Relaxed surfaces of Ta (Im-3m)

Miller indices refer to the conventional cell with roughly a = 3.3 Å. A slab's termination, or an adsorbate's site, needn't be the most stable one. Unless it was free, the lattice is the bulk crystal's, which may come from another functional.

A (110) slab (Ta4), relaxed in RPBE:
4
Lattice="2.8915 0 0 -0.9638 2.7261 0 0 0 21.9826" pbc="T T F"
Ta 0 0 7.566
Ta 0.964 1.363 9.811
Ta 0 0 12.172
Ta 0.964 1.363 14.417

A (110) slab with C added as an adsorbate (CTa24), relaxed in RPBE with the first 12 atoms held:
25
Lattice="3.8553 5.4522 0 -6.7467 2.7261 0 0 0 21.9826" pbc="T T F"
Ta 0 0 6.316
Ta -3.855 2.726 6.316
Ta -0.964 2.726 6.316
Ta 1.928 2.726 6.316
Ta -1.928 5.452 6.316
Ta 0.964 5.452 6.316
Ta -1.928 1.363 8.561
Ta 0.964 1.363 8.561
Ta -2.891 4.089 8.561
Ta 0 4.089 8.561
Ta 2.891 4.089 8.561
Ta -0.964 6.815 8.561
Ta 1.926 2.727 10.789
Ta -3.848 2.722 10.913
Ta -0.962 2.739 10.936
Ta -1.933 5.444 10.935
Ta 0.953 5.458 10.914
Ta -0.002 0.002 11.002
Ta -1.85 1.241 13.188
Ta -2.833 3.925 13.223
Ta -0.07 4.262 13.224
Ta -1.052 6.947 13.189
Ta 1.11 1.658 13.251
Ta -4.013 6.53 13.251
C -0.005 0.004 13.541

A (110) slab with O added as an adsorbate (OTa24), relaxed in RPBE with the first 12 atoms held:
25
Lattice="3.8553 5.4522 0 -6.7467 2.7261 0 0 0 21.9826" pbc="T T F"
Ta 0 0 6.316
Ta -3.855 2.726 6.316
Ta -0.964 2.726 6.316
Ta 1.928 2.726 6.316
Ta -1.928 5.452 6.316
Ta 0.964 5.452 6.316
Ta -1.928 1.363 8.561
Ta 0.964 1.363 8.561
Ta -2.891 4.089 8.561
Ta 0 4.089 8.561
Ta 2.891 4.089 8.561
Ta -0.964 6.815 8.561
Ta -0.013 0.016 10.935
Ta -3.861 2.741 10.9
Ta -0.972 2.743 10.95
Ta 1.907 2.735 10.913
Ta -1.947 5.458 10.911
Ta 0.938 5.463 10.928
Ta -1.952 1.352 13.148
Ta 2.841 4.095 13.102
Ta 0.852 1.477 13.224
Ta -2.968 4.088 13.237
Ta -0.042 4.156 13.221
Ta -0.989 6.891 13.224
O -4.454 3.133 14.334

A (110) slab with O added as an adsorbate (OTa24), relaxed in RPBE with the first 12 atoms held:
25
Lattice="3.8553 5.4522 0 -6.7467 2.7261 0 0 0 21.9826" pbc="T T F"
Ta 0 0 6.316
Ta -3.855 2.726 6.316
Ta -0.964 2.726 6.316
Ta 1.928 2.726 6.316
Ta -1.928 5.452 6.316
Ta 0.964 5.452 6.316
Ta -1.928 1.363 8.561
Ta 0.964 1.363 8.561
Ta -2.891 4.089 8.561
Ta 0 4.089 8.561
Ta 2.891 4.089 8.561
Ta -0.964 6.815 8.561
Ta 0 0 10.882
Ta -3.859 2.723 10.938
Ta -0.964 2.722 10.942
Ta 1.928 2.726 10.875
Ta -1.928 5.456 10.942
Ta 0.967 5.456 10.938
Ta -1.964 1.369 13.205
Ta 0.959 1.369 13.188
Ta -2.888 4.071 13.171
Ta -0.004 4.107 13.171
Ta -3.85 6.81 13.188
Ta -0.927 6.809 13.205
O 0 0 14.336
